Relaxed crystal structures

CoTe (F-43m), relaxed in r2SCAN+rVV10:
{"group": "F-43m", "cell": {"a": 5.903}, "sites": [["Co", "4a", 0, 0, 0], ["Te", "4c", 0.25, 0.25, 0.25]]}
